Relaxed point defects in C2B5N5 (Cm)

Each is one defect in a periodic cell, named by the atoms that it adds and removes. Nearby atoms may have rearranged, and its site needn't be the most stable one. Unless it was free, the lattice is the bulk crystal's, which may come from another functional.

C in place of one N atom (B45C19N44, charge +1), loosely relaxed in r2SCAN+rVV10:
108
Lattice="-7.5829 0 4.3138 4.9492 0 8.37 2.4746 11.234 4.185" pbc="T T T"
N -0.293 2.441 1.482
C -0.431 1.214 2.136
B -0.435 3.719 2.179
B -3.846 0.01 2.259
C -0.718 1.2 3.531
C -0.729 3.737 3.64
N -0.733 6.269 3.638
N -4.136 0.004 3.668
N -4.134 2.501 3.667
B 2.433 1.251 4.285
B -0.881 2.454 4.337
B 2.453 3.743 4.289
B 2.45 6.231 4.293
B -0.892 7.512 4.336
B 2.456 8.725 4.268
B -4.286 1.252 4.369
B -4.259 3.746 4.373
B -0.882 5.039 4.361
C 2.196 11.231 5.592
N 2.137 1.254 5.694
N 2.176 3.753 5.703
N 2.169 6.258 5.703
N -1.185 7.496 5.749
N 2.166 8.769 5.696
N -1.219 9.995 5.738
N -4.57 1.254 5.781
N -1.179 2.432 5.76
N -4.54 3.754 5.786
N -1.181 4.994 5.768
N -4.54 6.261 5.788
C 2.036 9.993 6.339
B 1.987 0.006 6.398
C -1.312 1.215 6.388
B 2.008 2.501 6.401
B 2.025 4.999 6.407
B 2.019 7.497 6.415
B -1.35 8.749 6.447
B -4.719 0.005 6.486
B -4.698 2.501 6.489
B -1.328 3.731 6.459
B -4.689 5 6.49
B -1.332 6.248 6.46
B -4.693 7.504 6.496
C 1.757 9.991 7.715
N 1.692 0.009 7.807
C -1.599 1.21 7.767
N 1.713 2.502 7.811
N 1.738 4.994 7.818
N 1.736 7.479 7.821
C -4.955 10.01 7.802
N -5.009 0.003 7.895
N -4.977 2.499 7.9
N -1.624 3.743 7.861
N -4.979 4.995 7.9
N -1.625 6.248 7.866
N -4.987 7.483 7.903
N -1.645 8.743 7.856
B 4.942 2.49 8.438
C 1.612 11.212 8.402
B 1.546 1.254 8.512
B -1.767 2.494 8.542
B 1.579 3.745 8.519
B 4.936 5.002 8.458
B 1.59 6.23 8.524
B 4.927 7.49 8.47
B 1.59 8.719 8.504
B 4.899 9.991 8.468
B -1.773 5.002 8.561
B -1.782 7.498 8.563
B -1.809 9.993 8.557
C 1.322 11.222 9.819
N 1.251 1.257 9.922
N 1.284 3.755 9.929
N 4.654 4.977 9.859
N 1.301 6.257 9.933
N 4.641 7.481 9.884
N 1.299 8.766 9.928
N 4.607 9.987 9.878
N -2.059 2.451 9.961
N -2.065 4.971 9.966
N -2.07 7.487 9.97
N -2.101 9.987 9.967
C -2.19 1.215 10.593
B 1.119 2.503 10.631
B 1.144 5 10.636
B 4.502 6.231 10.589
B 1.146 7.499 10.643
B 4.48 8.74 10.584
C 1.164 9.998 10.564
B -2.213 3.725 10.674
B -2.213 6.235 10.666
B -2.231 8.739 10.673
C 0.878 10.008 11.94
C -2.473 1.212 11.971
N 0.845 4.998 12.045
N 0.851 7.487 12.047
N 4.192 8.753 11.996
N -2.501 3.742 12.077
N -2.5 6.243 12.073
N -2.521 8.738 12.083
C 0.731 11.231 12.631
C -2.621 0.001 12.665
B 0.705 8.727 12.73
B 4.023 10 12.697
B 0.7 6.236 12.75
C 0.437 11.22 14.049
N 0.409 8.771 14.151
C 0.278 10.003 14.793

C in place of one N atom (B45C19N44, charge -1), loosely relaxed in r2SCAN+rVV10:
108
Lattice="-7.5829 0 4.3138 4.9492 0 8.37 2.4746 11.234 4.185" pbc="T T T"
N -0.262 2.423 1.528
C -0.407 1.197 2.156
B -3.855 0.007 2.255
B -0.394 3.707 2.254
C -0.7 1.204 3.547
N -4.147 0.006 3.664
N -4.112 2.502 3.669
N -0.714 3.726 3.674
N -0.716 6.253 3.668
B 2.406 1.256 4.281
B -0.87 2.486 4.336
B 2.438 3.751 4.285
B -0.866 4.991 4.342
B 2.453 6.237 4.291
B -0.895 7.494 4.344
B 2.471 8.731 4.275
B -4.287 1.253 4.369
B -4.252 3.748 4.375
C 2.215 11.216 5.615
N 2.119 1.26 5.693
N 2.162 3.758 5.7
N 2.176 6.265 5.705
N 2.185 8.774 5.697
N -1.236 9.99 5.739
N -4.583 1.256 5.778
N -1.175 2.444 5.756
N -4.539 3.755 5.783
N -1.179 4.969 5.758
N -4.536 6.264 5.786
N -1.201 7.488 5.754
C 2.056 10.012 6.346
B 1.971 0.01 6.397
C -1.304 1.204 6.389
B 2 2.506 6.401
B 2.025 5.007 6.406
B -1.341 6.23 6.45
B 2.034 7.512 6.416
B -1.367 8.742 6.446
B -4.737 0.007 6.482
B -4.715 2.506 6.481
B -1.334 3.718 6.461
B -4.723 5.005 6.481
B -4.689 7.508 6.496
C 1.771 10.01 7.731
N 1.683 0.008 7.809
C -1.591 1.206 7.771
N 1.714 2.505 7.812
N 1.731 4.999 7.814
N 1.75 7.484 7.823
C -4.937 10.01 7.813
N -5.028 0.01 7.891
N -5.011 2.505 7.892
N -1.629 3.739 7.865
N -4.981 4.998 7.9
N -1.637 6.239 7.859
N -4.977 7.483 7.902
N -1.662 8.742 7.853
C 1.628 11.229 8.412
B 1.545 1.254 8.512
B -1.763 2.486 8.547
B 4.974 2.49 8.471
B 1.586 3.752 8.52
B 5.01 4.992 8.474
B 1.601 6.238 8.526
B 4.957 7.49 8.481
B 1.607 8.734 8.507
B 4.892 9.997 8.469
C -5.074 11.227 8.495
B -1.777 4.992 8.562
B -1.792 7.493 8.556
B -1.823 9.994 8.553
C 1.33 11.225 9.846
N 1.251 1.257 9.922
N 1.282 3.757 9.927
C 4.753 4.968 9.91
N 1.297 6.263 9.932
N 4.677 7.511 9.896
N 1.312 8.773 9.928
N 4.598 9.998 9.88
N -2.049 2.442 9.964
N -2.053 4.969 9.967
N -2.069 7.491 9.963
N -2.112 9.991 9.962
C -2.174 1.203 10.61
B 1.127 2.505 10.629
B 1.155 5.006 10.636
B 4.556 6.243 10.613
B 1.157 7.509 10.644
B 4.486 8.747 10.588
C 1.178 10.014 10.571
B -2.192 3.712 10.68
B -2.197 6.237 10.671
B -2.232 8.743 10.673
C -2.454 1.207 11.998
N 0.859 4.998 12.044
N 0.864 7.487 12.049
N 4.185 8.747 12.005
C 0.892 10.013 11.956
N -2.456 3.725 12.073
N -2.457 6.253 12.069
N -2.512 8.747 12.083
C 0.745 11.226 12.639
B 0.705 6.24 12.749
B 0.721 8.735 12.734
B 4.011 9.994 12.698
C 0.451 11.222 14.071
N 0.427 8.773 14.153
C 0.296 10.013 14.8

N in place of one B atom (B44C18N46, charge +2), loosely relaxed in r2SCAN+rVV10:
108
Lattice="-7.5829 0 4.3138 4.9492 0 8.37 2.4746 11.234 4.185" pbc="T T T"
C 0.009 0.009 0.023
N -0.282 2.436 1.423
C -0.422 1.204 2.12
B -0.451 3.738 2.195
C -0.707 1.233 3.502
N -0.737 3.731 3.589
N -0.748 6.229 3.62
N -4.136 2.502 3.672
C -0.854 0.017 4.202
B 2.423 1.243 4.286
B -0.88 2.497 4.298
B 2.453 3.75 4.292
B -0.891 4.986 4.314
B 2.457 6.25 4.298
B -0.905 7.483 4.329
B 2.461 8.751 4.282
B -4.28 1.246 4.376
B -4.257 3.753 4.38
C -1.148 0.012 5.636
C 2.201 11.22 5.603
N 2.132 1.249 5.698
N -1.172 2.456 5.716
N 2.17 3.758 5.706
N -1.179 4.962 5.724
N 2.17 6.27 5.708
N -1.19 7.472 5.74
N 2.172 8.783 5.7
N -1.223 9.979 5.741
N -4.583 1.249 5.784
N -4.553 3.762 5.79
N -4.54 6.28 5.796
C 2.042 10.001 6.345
C -1.303 1.223 6.363
B 1.997 2.501 6.402
B -1.329 3.722 6.436
B 2.02 5.009 6.409
B -1.332 6.22 6.44
B 2.018 7.51 6.421
B -1.349 8.727 6.445
B -1.373 11.232 6.445
B -4.702 2.501 6.492
B -4.686 5.016 6.497
B -4.691 7.523 6.511
C 1.76 10.025 7.721
C -1.591 1.224 7.751
N 1.719 2.501 7.817
N -1.622 3.744 7.846
N 1.737 5.004 7.823
N 1.732 7.497 7.826
N -4.995 2.5 7.901
N -4.976 5.007 7.907
N -1.623 6.223 7.858
N -4.98 7.508 7.912
N -1.639 8.726 7.858
N -1.665 11.23 7.857
N 4.95 2.434 8.432
C -1.74 0.021 8.45
B 1.536 1.247 8.513
B -1.762 2.5 8.516
B 1.573 3.751 8.521
B 4.921 4.964 8.49
B 1.583 6.245 8.531
B 4.918 7.463 8.471
B 1.588 8.74 8.512
B 4.897 9.973 8.47
B -1.774 4.982 8.557
B -1.778 7.476 8.559
B -1.803 9.979 8.561
C -2.038 0.035 9.896
N 1.248 1.252 9.926
N 1.287 3.759 9.935
N 4.639 4.964 9.876
N 1.295 6.273 9.941
N 4.631 7.469 9.879
N 1.298 8.791 9.933
N 4.604 9.975 9.881
N -2.059 2.457 9.951
N -2.072 4.944 9.985
N -2.072 7.459 9.973
N -2.1 9.972 9.971
C -2.191 1.25 10.606
B 1.117 2.502 10.632
B 1.142 5.013 10.641
B 4.487 6.236 10.588
B 4.468 8.729 10.585
C 1.168 10.029 10.564
B 4.448 11.23 10.583
B -2.214 3.695 10.661
B -2.219 6.213 10.672
B 1.143 7.521 10.652
B -2.23 8.72 10.673
B -2.245 11.226 10.675
C -2.48 1.272 12.031
N 4.179 8.729 11.995
C 0.879 10.038 11.954
N 4.164 11.232 11.996
N -2.51 3.654 12.11
N 0.847 5.008 12.052
N -2.513 6.187 12.082
N 0.85 7.508 12.059
N -2.523 8.711 12.083
N -2.54 11.224 12.083
B 0.707 8.759 12.731
B 4.012 9.983 12.698
B 0.702 6.253 12.757
N 0.408 8.813 14.169
C 0.279 10.033 14.798
C -0.005 10.049 16.189

N in place of one B atom (B44C18N46, charge +1, atomic moments summing to 0.7 μB), loosely relaxed in r2SCAN+rVV10:
108
Lattice="-7.5829 0 4.3138 4.9492 0 8.37 2.4746 11.234 4.185" pbc="T T T"
N -0.283 2.443 1.452
C -0.419 1.203 2.127
B -0.449 3.727 2.196
C -0.706 1.231 3.514
N -0.737 3.731 3.598
N -0.75 6.228 3.622
N -4.134 2.502 3.669
C -0.852 0.012 4.206
C -7.563 0.021 4.327
B 2.42 1.242 4.284
B -0.88 2.496 4.306
B 2.453 3.749 4.289
B -0.892 4.983 4.317
B 2.459 6.252 4.295
B -0.908 7.482 4.328
B 2.465 8.757 4.278
B -4.282 1.245 4.372
B -4.257 3.752 4.375
C -1.146 0.012 5.643
C 2.203 11.226 5.612
N 2.127 1.248 5.695
N -1.172 2.455 5.727
N 2.168 3.757 5.702
N -1.181 4.961 5.729
N 2.171 6.27 5.705
N -1.194 7.47 5.741
N 2.175 8.784 5.696
N -1.229 9.978 5.738
N -4.585 1.249 5.78
N -4.552 3.76 5.786
N -4.538 6.276 5.792
C 2.046 10.014 6.341
C -1.302 1.219 6.374
B 1.995 2.499 6.4
B -1.33 3.719 6.445
B 2.019 5.009 6.406
B -1.336 6.219 6.442
B 2.019 7.516 6.417
B -1.356 8.728 6.442
B -1.376 11.231 6.442
B -4.704 2.5 6.488
B -4.685 5.014 6.493
B -4.686 7.526 6.504
C 1.762 10.026 7.722
C -1.589 1.221 7.762
N 1.713 2.501 7.813
N 1.733 5.003 7.818
N 1.731 7.496 7.823
N -4.996 2.499 7.898
N -1.622 3.743 7.854
N -4.975 5.006 7.904
N -1.627 6.224 7.858
N -4.976 7.506 7.909
N -1.647 8.726 7.854
N -1.665 11.23 7.854
N 4.963 2.437 8.443
C -1.734 0.016 8.456
B 1.535 1.246 8.511
B -1.76 2.496 8.531
B 1.571 3.75 8.517
B 4.926 4.959 8.487
B 1.581 6.247 8.525
B 4.916 7.464 8.469
B 1.589 8.745 8.508
B 4.891 9.974 8.468
B -1.775 4.983 8.562
B -1.783 7.479 8.557
B -1.808 9.98 8.557
C -2.033 0.025 9.902
N 1.246 1.251 9.923
N 1.285 3.76 9.931
N 4.64 4.965 9.879
N 1.293 6.273 9.936
N 4.628 7.468 9.878
N 1.299 8.79 9.929
N 4.596 9.974 9.878
N -2.054 2.46 9.959
N -2.071 4.949 9.987
N -2.075 7.463 9.971
N -2.105 9.974 9.967
C -2.184 1.245 10.62
B 1.117 2.501 10.629
B 1.141 5.013 10.636
B 4.486 6.23 10.587
B 1.143 7.524 10.648
B 4.464 8.727 10.582
C 1.171 10.034 10.564
B 4.444 11.229 10.582
B -2.211 3.698 10.674
B -2.219 6.216 10.674
B -2.234 8.723 10.671
B -2.249 11.228 10.671
C -2.471 1.258 12.027
N 0.848 5.007 12.048
N 4.175 8.727 11.994
C 0.884 10.035 11.955
N 4.159 11.231 11.994
N -2.504 3.671 12.109
N -2.511 6.192 12.084
N 0.852 7.506 12.054
N -2.529 8.714 12.081
N -2.544 11.225 12.08
B 0.711 8.758 12.737
B 4.009 9.982 12.696
B 0.704 6.254 12.752
N 0.417 8.801 14.163
C 0.289 10.037 14.799
C 0.004 10.052 16.185

N in place of one C atom (B45C17N46, charge -1), loosely relaxed in r2SCAN+rVV10:
108
Lattice="-7.5829 0 4.3138 4.9492 0 8.37 2.4746 11.234 4.185" pbc="T T T"
C -0.254 0.001 1.412
N -0.293 2.469 1.516
B -3.881 0 2.243
C -0.418 1.211 2.161
B -0.448 3.718 2.228
C -0.704 1.209 3.536
N -0.738 3.745 3.637
N -0.74 6.236 3.627
N -4.18 -0.001 3.651
N -4.129 2.5 3.66
C -0.852 0.001 4.253
B 2.407 1.245 4.274
B -0.877 2.487 4.32
B 2.451 3.746 4.281
B -0.887 4.99 4.334
B 2.464 6.247 4.291
B -0.901 7.489 4.325
B 2.473 8.749 4.281
N -7.545 0.001 4.363
B -4.315 1.246 4.356
B -4.258 3.745 4.367
N 2.12 1.25 5.685
N -1.168 2.456 5.745
N 2.167 3.753 5.694
N -1.176 4.971 5.746
N 2.175 6.261 5.7
N -1.193 7.478 5.737
N 2.18 8.768 5.7
N -1.245 9.981 5.727
N -4.611 1.251 5.765
N -4.546 3.754 5.779
N -4.531 6.263 5.788
C 2.054 10.026 6.346
B 1.968 -0.001 6.39
C -1.299 1.21 6.405
B 1.999 2.496 6.393
B 2.024 5.004 6.399
B -1.331 6.229 6.444
B 2.026 7.518 6.41
B -1.365 8.736 6.435
B -4.756 0 6.473
B -4.719 2.497 6.477
B -1.324 3.715 6.457
B -4.684 5.005 6.485
B -4.678 7.519 6.499
C 1.769 10.026 7.721
N 1.686 -0.001 7.801
C -1.582 1.217 7.775
N 1.704 2.5 7.803
N 1.734 4.997 7.811
N 1.736 7.488 7.819
N -1.654 8.733 7.846
C -4.937 10.023 7.826
N -5.005 2.5 7.889
N -1.615 3.742 7.867
N -4.972 5.001 7.898
N -1.621 6.234 7.856
N -4.969 7.496 7.905
C -1.731 0 8.493
B 1.527 1.246 8.502
B 4.949 2.485 8.468
B 1.572 3.745 8.509
B 4.939 4.987 8.475
B 1.586 6.244 8.518
B 4.924 7.487 8.466
B 1.596 8.747 8.501
B -1.84 9.987 8.542
B 4.88 9.988 8.46
B -1.756 2.484 8.558
B -1.765 4.989 8.562
B -1.783 7.489 8.552
C 1.334 11.231 9.84
N 1.229 1.252 9.911
N 1.282 3.755 9.921
N 4.651 4.972 9.885
N 1.296 6.263 9.929
N 4.639 7.479 9.879
N 1.304 8.775 9.926
N 4.592 9.982 9.87
N -2.05 2.454 9.986
N -2.054 4.969 9.974
N -2.073 7.479 9.965
N -2.137 9.982 9.951
C -2.179 1.205 10.65
B 1.11 2.498 10.619
B 1.143 5.006 10.628
B 4.499 6.228 10.585
B 1.148 7.52 10.642
B 4.473 8.737 10.578
C 1.172 10.02 10.59
B -2.203 3.714 10.685
B -2.209 6.228 10.67
B -2.246 8.737 10.662
C -2.458 1.212 12.011
N 0.854 4.998 12.04
N 4.182 8.734 11.989
C 0.89 10.016 11.96
N -2.492 3.738 12.091
N -2.5 6.232 12.082
N 0.857 7.489 12.052
N -2.533 8.732 12.074
N -2.564 11.232 12.067
B 0.708 6.243 12.748
B 0.716 8.748 12.742
B 4.003 9.987 12.689
C 0.458 11.232 14.064
N 0.422 8.779 14.17
C 0.29 10.027 14.835

N in place of one C atom (B90C35N91, charge +1), relaxed in r2SCAN+rVV10:
216
Lattice="8.4608 0 -8.5418 -1.5967 11.234 -8.413 1.5967 11.234 8.413" pbc="T T T"
C 6.576 11.241 -15.515
C 6.422 10.017 -14.801
C 6.421 12.451 -14.792
C 6.137 10.041 -13.416
N 6.136 12.45 -13.42
C 5.996 11.243 -12.731
B 5.969 13.71 -12.655
B 5.97 8.745 -12.637
C 5.706 11.244 -11.313
N 5.676 6.267 -11.215
N 5.681 8.785 -11.224
N 2.284 9.982 -11.178
N 2.283 12.485 -11.177
N 5.682 13.672 -11.245
N 5.674 16.194 -11.222
C 5.553 10.017 -10.582
C 5.549 12.449 -10.574
B 5.527 7.512 -10.503
B 2.131 11.233 -10.473
B 5.526 14.949 -10.515
C 5.269 10.023 -9.199
C 5.267 12.447 -9.198
N 5.236 4.998 -9.102
N 5.239 7.489 -9.101
N 1.861 8.734 -9.062
N 1.842 11.234 -9.063
N 1.861 13.735 -9.061
N 5.239 14.973 -9.112
N 5.235 17.466 -9.108
B 8.445 2.488 -8.455
C 5.124 11.233 -8.503
B 8.446 19.98 -8.458
B 5.078 3.746 -8.401
B 8.436 4.989 -8.44
B 5.088 6.241 -8.398
B 1.727 7.486 -8.357
B 8.43 7.484 -8.441
B 5.099 8.74 -8.418
B 1.697 9.986 -8.36
B 8.404 9.985 -8.443
C -1.584 11.242 -8.407
B 1.697 12.481 -8.36
B 8.404 12.482 -8.442
B 5.098 13.728 -8.418
B 1.727 14.982 -8.356
B 8.432 14.984 -8.439
B 5.088 16.223 -8.404
B 8.439 17.481 -8.437
B 5.076 18.718 -8.404
C 4.832 11.234 -7.078
N 8.144 2.436 -7.013
N 4.797 3.754 -6.987
N 8.143 4.958 -7.028
N 4.801 6.263 -6.988
N 8.14 7.473 -7.03
N 4.808 8.78 -6.998
N 8.109 9.98 -7.034
N 8.109 12.486 -7.034
N 4.807 13.687 -6.999
N 8.142 14.992 -7.028
N 4.801 16.201 -6.994
N 8.147 17.506 -7.026
N 4.792 18.711 -6.992
N 8.148 20.029 -7.028
N 1.438 7.478 -6.945
N 1.404 9.982 -6.949
N 1.404 12.486 -6.948
N 1.436 14.991 -6.944
B 4.633 2.499 -6.287
B 7.992 3.72 -6.319
B 4.65 5.006 -6.284
B 7.995 6.224 -6.329
B 4.653 7.514 -6.279
B 7.978 8.732 -6.329
C 4.679 10.017 -6.349
B 7.96 11.233 -6.328
C 4.678 12.45 -6.347
B 7.98 13.734 -6.327
B 4.653 14.953 -6.28
B 7.998 16.242 -6.324
B 4.648 17.459 -6.289
B 7.996 18.749 -6.315
B 4.627 19.966 -6.289
B 1.299 6.225 -6.24
B 1.279 8.733 -6.243
B 1.261 11.234 -6.244
B 1.279 13.735 -6.243
B 1.297 16.244 -6.24
C 4.394 10.019 -4.966
C 4.394 12.447 -4.965
N 4.355 2.499 -4.873
N 7.704 3.716 -4.918
N 4.364 4.996 -4.873
N 7.705 6.222 -4.919
N 4.364 7.488 -4.873
N 7.686 8.727 -4.919
N 7.668 11.231 -4.92
N 7.688 13.735 -4.917
N 4.364 14.979 -4.875
N 7.709 16.237 -4.914
N 4.36 17.469 -4.878
N 7.709 18.734 -4.912
N 4.341 19.968 -4.878
N 1.008 6.233 -4.828
N 0.983 8.733 -4.832
N 0.96 11.235 -4.834
N 0.978 13.736 -4.832
N 1.005 16.235 -4.828
C 4.252 11.232 -4.274
B 4.175 1.246 -4.173
B 4.207 3.747 -4.17
B 7.557 4.982 -4.214
B 4.214 6.242 -4.17
B 7.55 7.48 -4.216
B 4.225 8.739 -4.187
B 7.521 9.983 -4.219
B 7.521 12.48 -4.218
B 4.226 13.729 -4.188
B 7.552 14.982 -4.213
B 4.214 16.226 -4.172
B 7.561 17.479 -4.21
B 4.202 18.72 -4.174
B 4.173 21.219 -4.175
B 0.863 4.989 -4.123
B 0.851 7.484 -4.127
B 0.825 9.985 -4.128
B 0.829 12.482 -4.127
B 0.851 14.985 -4.125
B 0.861 17.481 -4.123
N 3.917 3.755 -2.759
N 3.926 6.264 -2.76
N 7.263 7.473 -2.806
N 3.934 8.779 -2.766
N 7.228 9.979 -2.809
C 3.959 11.234 -2.846
N 7.229 12.484 -2.807
N 3.935 13.687 -2.767
N 7.264 14.99 -2.802
N 3.925 16.203 -2.761
N 3.915 18.713 -2.762
N 0.579 2.453 -2.718
N 0.57 4.964 -2.711
N 0.561 7.476 -2.715
N 0.528 9.982 -2.72
N 0.521 12.487 -2.721
N 0.56 14.993 -2.714
N 0.57 17.505 -2.712
N 0.578 20.021 -2.715
B 3.749 2.499 -2.058
B 3.772 5.007 -2.056
B 7.119 6.224 -2.104
B 7.099 8.731 -2.105
C 3.806 10.017 -2.117
B 7.077 11.231 -2.105
C 3.806 12.45 -2.117
B 7.1 13.732 -2.103
B 7.121 16.239 -2.099
B 3.773 17.461 -2.058
B 3.75 19.968 -2.06
B 0.421 3.716 -2.002
B 0.418 6.224 -2.012
B 3.778 7.515 -2.049
B 0.401 8.732 -2.013
B 0.381 11.233 -2.013
B 0.4 13.737 -2.012
B 3.78 14.953 -2.05
B 0.419 16.246 -2.01
B 0.421 18.754 -2.003
C 0.158 1.215 -0.686
N 6.81 8.731 -0.694
C 3.522 10.021 -0.734
N 6.79 11.231 -0.695
C 3.522 12.447 -0.733
N 6.813 13.733 -0.691
C 0.157 21.262 -0.682
N 0.124 3.737 -0.591
N 3.481 4.999 -0.645
N 0.125 6.231 -0.601
N 3.488 7.489 -0.643
N 0.106 8.731 -0.604
N 0.088 11.234 -0.605
N 0.106 13.737 -0.603
N 3.491 14.979 -0.644
N 0.127 16.237 -0.599
N 3.483 17.47 -0.647
N 0.127 18.731 -0.595
B 3.35 8.74 0.043
B 6.642 9.984 0.006
C 3.379 11.234 -0.043
B 6.647 12.479 0.007
B 3.352 13.728 0.043
B 3.336 6.243 0.06
B 3.338 16.225 0.058
N 6.359 9.981 1.42
C 3.086 11.235 1.385
N 6.371 12.484 1.423
N 3.046 6.267 1.471
N 3.059 8.782 1.465
N 3.062 13.687 1.464
N 3.049 16.202 1.469
C 2.93 10.019 2.114
B 6.207 11.231 2.124
C 2.932 12.45 2.114
B 2.9 7.518 2.182
B 2.903 14.952 2.181
C 2.644 10.023 3.497
N 5.928 11.233 3.537
C 2.645 12.448 3.497
N 2.609 7.493 3.589
N 2.612 14.978 3.587
C 2.5 11.236 4.187
B 2.47 8.744 4.274
B 2.472 13.728 4.272
C 2.201 11.237 5.615
C 2.044 10.023 6.345
C 2.046 12.452 6.341

C in place of one B atom (B89C37N90, charge +1), relaxed in r2SCAN+rVV10:
216
Lattice="8.4608 0 -8.5418 -1.5967 11.234 -8.413 1.5967 11.234 8.413" pbc="T T T"
C 6.586 11.229 -15.532
C 6.432 10.009 -14.799
C 6.438 12.442 -14.824
C 6.147 10.022 -13.424
C 6.152 12.456 -13.444
C 6.007 11.241 -12.743
B 5.98 13.728 -12.655
B 5.976 8.736 -12.642
C 5.713 11.237 -11.316
N 5.68 6.262 -11.217
N 5.686 8.78 -11.225
N 2.284 9.984 -11.178
N 2.285 12.488 -11.176
N 5.689 13.687 -11.238
N 5.682 16.2 -11.231
C 5.558 10.02 -10.581
C 5.56 12.45 -10.583
B 5.532 7.513 -10.507
B 2.136 11.235 -10.472
B 5.534 14.953 -10.516
C 5.273 10.02 -9.198
C 5.275 12.448 -9.2
N 5.243 4.997 -9.101
N 5.244 7.488 -9.103
N 1.864 8.734 -9.06
N 1.846 11.235 -9.061
N 1.86 13.737 -9.058
N 5.246 14.979 -9.111
N 5.24 17.469 -9.11
C 8.453 2.464 -8.465
C 5.132 11.234 -8.508
B 8.448 19.982 -8.452
B 5.083 3.746 -8.399
B 8.434 4.969 -8.429
B 5.095 6.243 -8.398
B 1.729 7.486 -8.355
B 8.426 7.47 -8.443
B 5.103 8.739 -8.417
B 1.7 9.986 -8.357
B 8.399 9.978 -8.448
C -1.585 11.248 -8.394
B 1.707 12.481 -8.355
B 8.402 12.477 -8.448
B 5.106 13.729 -8.422
B 1.732 14.985 -8.351
B 8.433 14.98 -8.443
B 5.095 16.225 -8.405
B 8.441 17.479 -8.438
B 5.081 18.72 -8.405
N 8.174 2.445 -7.109
C 4.838 11.234 -7.08
N 4.797 3.755 -6.987
N 8.15 4.962 -7.036
N 4.807 6.265 -6.988
N 8.14 7.471 -7.035
N 4.813 8.781 -6.996
N 8.107 9.977 -7.039
N 8.109 12.483 -7.039
N 4.815 13.688 -7
N 8.146 14.988 -7.031
N 4.806 16.204 -6.994
N 8.153 17.499 -7.029
N 4.795 18.712 -6.993
N 8.157 20.015 -7.035
N 1.44 7.475 -6.941
N 1.409 9.979 -6.946
N 1.408 12.486 -6.945
N 1.437 14.994 -6.94
B 4.629 2.498 -6.287
B 8.007 3.726 -6.341
B 4.654 5.008 -6.283
B 7.997 6.231 -6.328
B 4.657 7.516 -6.278
B 7.977 8.733 -6.334
C 4.684 10.019 -6.348
B 7.958 11.231 -6.335
C 4.685 12.45 -6.349
B 7.981 13.731 -6.333
B 4.66 14.953 -6.282
B 8.002 16.238 -6.327
B 4.653 17.461 -6.289
B 8.003 18.744 -6.318
B 4.629 19.968 -6.29
B 1.296 6.224 -6.238
B 1.277 8.73 -6.239
B 1.261 11.231 -6.24
B 1.285 13.735 -6.238
B 1.298 16.248 -6.234
C 4.399 10.021 -4.964
C 4.4 12.449 -4.966
N 4.338 2.501 -4.877
N 7.719 3.737 -4.944
N 4.363 4.998 -4.873
N 7.71 6.233 -4.924
N 4.368 7.489 -4.872
N 7.687 8.731 -4.925
N 7.667 11.232 -4.926
N 7.691 13.732 -4.922
N 4.37 14.98 -4.876
N 7.713 16.23 -4.916
N 4.364 17.471 -4.877
N 7.714 18.722 -4.915
N 4.34 19.969 -4.879
N 1.003 6.226 -4.823
N 0.983 8.725 -4.828
N 0.969 11.229 -4.831
N 0.988 13.736 -4.829
N 1.007 16.24 -4.823
C 4.256 11.235 -4.275
B 4.172 1.247 -4.175
B 4.204 3.747 -4.17
B 7.566 4.988 -4.226
B 4.216 6.244 -4.169
B 7.552 7.488 -4.219
B 4.227 8.74 -4.186
B 7.521 9.986 -4.223
B 7.523 12.479 -4.222
B 4.23 13.73 -4.188
B 7.557 14.978 -4.216
B 4.218 16.226 -4.172
B 7.565 17.473 -4.213
B 4.205 18.722 -4.174
B 4.172 21.221 -4.177
B 0.856 4.984 -4.121
B 0.846 7.479 -4.123
B 0.82 9.98 -4.128
B 0.823 12.479 -4.129
B 0.852 14.984 -4.124
B 0.859 17.486 -4.119
N 3.916 3.756 -2.758
N 3.926 6.266 -2.757
N 7.266 7.477 -2.809
N 3.935 8.783 -2.764
N 7.231 9.982 -2.813
C 3.961 11.235 -2.848
N 7.234 12.485 -2.81
N 3.938 13.688 -2.766
N 7.272 14.987 -2.803
N 3.929 16.205 -2.761
N 3.916 18.714 -2.761
N 0.573 2.454 -2.718
N 0.561 4.948 -2.7
N 0.555 7.462 -2.71
N 0.525 9.972 -2.718
N 0.529 12.483 -2.72
N 0.562 14.993 -2.713
N 0.567 17.51 -2.708
N 0.568 20.037 -2.71
B 3.752 2.501 -2.057
B 3.773 5.009 -2.054
B 7.125 6.226 -2.108
B 7.102 8.734 -2.107
C 3.806 10.021 -2.115
B 7.081 11.233 -2.107
C 3.808 12.451 -2.117
B 7.104 13.731 -2.103
B 3.782 14.954 -2.051
B 7.127 16.239 -2.1
B 3.775 17.462 -2.057
B 3.752 19.969 -2.059
B 0.418 3.7 -2.007
B 0.412 6.214 -2.009
B 3.779 7.518 -2.048
B 0.393 8.723 -2.013
B 0.378 11.228 -2.016
B 0.399 13.733 -2.015
B 0.418 16.245 -2.01
B 0.417 18.759 -1.998
C 0.152 1.257 -0.657
N 6.812 8.733 -0.697
C 3.519 10.023 -0.732
N 6.792 11.234 -0.697
C 3.52 12.45 -0.734
N 6.815 13.734 -0.692
C 0.152 21.278 -0.68
N 0.122 3.671 -0.571
N 3.482 5.002 -0.642
N 0.121 6.2 -0.599
N 3.487 7.493 -0.64
N 0.101 8.717 -0.603
N 0.087 11.227 -0.608
N 0.107 13.733 -0.606
N 3.491 14.98 -0.644
N 0.128 16.236 -0.6
N 3.484 17.47 -0.645
N 0.128 18.734 -0.595
B 3.347 8.744 0.046
B 6.644 9.985 0.005
C 3.376 11.237 -0.043
B 6.643 12.479 0.008
B 3.35 13.731 0.041
B 3.336 6.248 0.064
B 3.339 16.226 0.058
N 6.354 9.982 1.416
C 3.078 11.238 1.384
N 6.352 12.485 1.418
N 3.046 6.272 1.475
N 3.052 8.789 1.47
N 3.055 13.688 1.464
N 3.047 16.203 1.47
C 2.922 10.026 2.119
B 6.203 11.232 2.122
C 2.924 12.452 2.111
B 2.898 7.524 2.185
B 2.899 14.954 2.177
C 2.632 10.033 3.504
N 5.914 11.235 3.533
C 2.635 12.453 3.496
N 2.604 7.501 3.593
N 2.605 14.978 3.586
C 2.489 11.247 4.193
B 2.462 8.751 4.276
B 2.466 13.731 4.262
C 2.189 11.255 5.626
C 2.037 10.033 6.349
C 2.038 12.473 6.348
